Relaxed surfaces of Ge3PAs (C2/m)

Miller indices refer to the conventional cell with roughly a = 20.5 Å, b = 3.8 Å, c = 6.7 Å, beta = 112.3°. A slab's termination, or an adsorbate's site, needn't be the most stable one. Unless it was free, the lattice is the bulk crystal's, which may come from another functional.

A (100) slab (4 As, 12 Ge and 4 P atoms), relaxed in r2SCAN with the first 8 atoms held:
20
Lattice="3.7816 0 0 0 6.6523 0 0 0 30.9116" pbc="T T F"
Ge 0 0.42 13.317
Ge 1.891 3.877 13.296
Ge 0 2.708 14.223
P 1.891 5.996 14.273
As 0 3.169 16.638
As 1.891 1.597 17.202
Ge 1.891 2.058 19.618
P 0 5.422 19.567
As 1.891 0.267 7.531
As 0 5.307 7.522
P 1.891 1.333 9.84
Ge 0 4.76 9.897
Ge 1.891 3.591 10.795
Ge 0 0.325 10.855
Ge 1.891 4.352 20.512
Ge 0 0.878 20.556
Ge 0 0.97 23.007
Ge 1.891 4.322 23.007
P 0 3.149 23.804
Ge 1.891 6.488 24.235

A (100) slab (4 As, 12 Ge and 4 P atoms), relaxed in r2SCAN with the first 8 atoms held:
20
Lattice="3.7816 0 0 0 6.6523 0 0 0 30.9116" pbc="T T F"
Ge 0 0.42 13.317
Ge 1.891 3.877 13.296
Ge 0 2.708 14.223
P 1.891 5.996 14.273
As 0 3.169 16.638
As 1.891 1.597 17.202
Ge 1.891 2.058 19.618
P 0 5.422 19.567
As 1.891 0.185 7.469
As 0 5.228 7.517
P 1.891 1.363 9.826
Ge 0 4.765 9.913
Ge 0 0.346 10.848
Ge 1.891 3.591 10.807
Ge 0 0.874 20.549
Ge 1.891 4.351 20.509
Ge 0 0.998 23.018
Ge 1.891 4.312 23.006
P 0 3.166 23.844
Ge 1.891 6.533 24.066

A (001) slab (6 As, 18 Ge and 6 P atoms), relaxed in r2SCAN:
30
Lattice="3.7816 0 0 1.8908 10.4092 0 0 0 31.7139" pbc="T T F"
Ge 3.782 3.069 7.372
P 3.782 0.749 7.897
Ge 1.891 4.049 8.5
As 1.891 6.512 8.575
Ge 1.891 0.554 9.301
As 3.782 6.577 10.242
Ge 1.891 2.671 10.565
Ge 3.782 8.992 10.787
P 3.782 3.118 11.906
Ge 1.891 9.355 12.258
Ge 3.782 1.198 13.238
P 1.891 7.658 13.875
Ge 1.891 1.554 14.683
As 1.891 3.986 15.03
Ge 3.782 8.105 15.246
Ge 3.782 10.281 16.468
As 3.782 3.991 16.684
Ge 3.782 6.422 17.031
P 3.782 0.319 17.839
Ge 1.891 6.779 18.476
Ge 1.891 9.031 19.456
P 1.891 4.858 19.808
Ge 3.782 9.394 20.927
Ge 3.782 5.306 21.149
As 1.891 1.4 21.472
Ge 3.782 7.423 22.413
As 3.782 1.465 23.139
Ge 3.782 3.928 23.214
P 1.891 7.228 23.817
Ge 1.891 4.908 24.342

A (20-1) slab (4 As, 12 Ge and 4 P atoms), relaxed in r2SCAN with the first 4 atoms held:
20
Lattice="3.7816 0 0 1.8908 10.0978 0 0 0 26.0805" pbc="T T F"
P 1.891 8.607 12.57
Ge 1.891 2.145 12.748
Ge 3.782 9.828 13.333
P 3.782 3.366 13.511
P 3.782 0.65 7.081
Ge 3.782 9.262 7.107
As 1.891 4.555 9.012
Ge 3.782 7.905 9.274
Ge 3.782 1.12 9.391
Ge 1.891 2.391 10.227
As 3.782 5.646 10.269
Ge 1.891 8.979 10.318
Ge 3.782 2.994 15.762
As 1.891 6.327 15.812
Ge 3.782 9.581 15.853
Ge 3.782 0.755 16.69
Ge 1.891 4.068 16.806
As 3.782 7.417 17.069
P 3.782 1.225 18.999
Ge 1.891 2.71 18.973

A (10-1) slab (8 As, 24 Ge and 8 P atoms), relaxed in r2SCAN with the first 14 atoms held:
40
Lattice="3.7816 0 0 0 19.4005 0 0 0 27.2083" pbc="T T F"
P 0 1.974 11.525
Ge 0 11.625 11.485
P 1.891 7.233 12.361
Ge 1.891 16.982 12.401
As 1.891 14.546 12.742
Ge 0 8.135 13.483
Ge 0 0.893 13.594
Ge 0 17.849 13.614
Ge 0 10.607 13.725
As 1.891 4.196 14.466
Ge 1.891 1.76 14.807
P 1.891 11.509 14.847
Ge 0 7.117 15.723
P 0 16.768 15.683
Ge 0 9.613 7.381
Ge 0 0.569 7.558
As 1.891 4.365 7.612
P 1.891 11.013 7.914
Ge 1.891 1.93 8.197
P 0 17.86 8.717
Ge 0 7.566 8.966
As 0 5.059 9.153
Ge 1.891 18.078 10.14
Ge 1.891 10.69 10.244
Ge 1.891 8.252 10.321
Ge 1.891 1.071 10.509
As 0 14.065 11.148
As 0 4.677 16.06
Ge 1.891 17.671 16.699
Ge 1.891 10.49 16.887
Ge 1.891 8.052 16.964
Ge 1.891 0.664 17.068
As 0 13.683 18.055
Ge 0 11.176 18.243
P 0 0.882 18.492
Ge 1.891 16.812 19.011
P 1.891 7.729 19.294
As 1.891 14.377 19.596
Ge 0 18.173 19.65
Ge 0 9.13 19.827

A (100) slab (8 As, 24 Ge and 8 P atoms), relaxed in r2SCAN:
40
Lattice="3.7816 0 0 0 13.3047 0 0 0 33.8404" pbc="T T F"
As 0 12.551 7.826
As 1.891 0.899 8.057
Ge 0 4.763 9.444
P 1.891 8.178 9.809
Ge 0 11.584 10.075
P 1.891 1.488 10.371
Ge 0 6.989 10.672
Ge 1.891 3.885 10.759
Ge 1.891 10.281 10.814
Ge 0 0.374 11.304
Ge 0 6.964 13.143
Ge 1.891 3.774 13.216
Ge 1.891 10.448 13.295
Ge 0 0.373 13.759
Ge 0 9.215 14.145
P 1.891 5.926 14.155
Ge 0 2.76 14.328
P 1.891 12.463 14.508
As 0 9.578 16.578
As 0 3.413 16.701
As 1.891 8.006 17.14
As 1.891 1.841 17.263
P 0 12.26 19.332
Ge 1.891 8.659 19.513
Ge 1.891 2.204 19.695
P 0 5.492 19.685
Ge 1.891 11.045 20.082
Ge 0 0.971 20.545
Ge 0 7.645 20.624
Ge 1.891 4.455 20.698
Ge 1.891 11.045 22.536
Ge 0 1.138 23.026
Ge 0 7.533 23.081
Ge 1.891 4.43 23.169
P 0 9.93 23.469
Ge 1.891 13.139 23.766
P 0 3.241 24.031
Ge 1.891 6.656 24.397
As 0 10.52 25.784
As 1.891 12.172 26.015
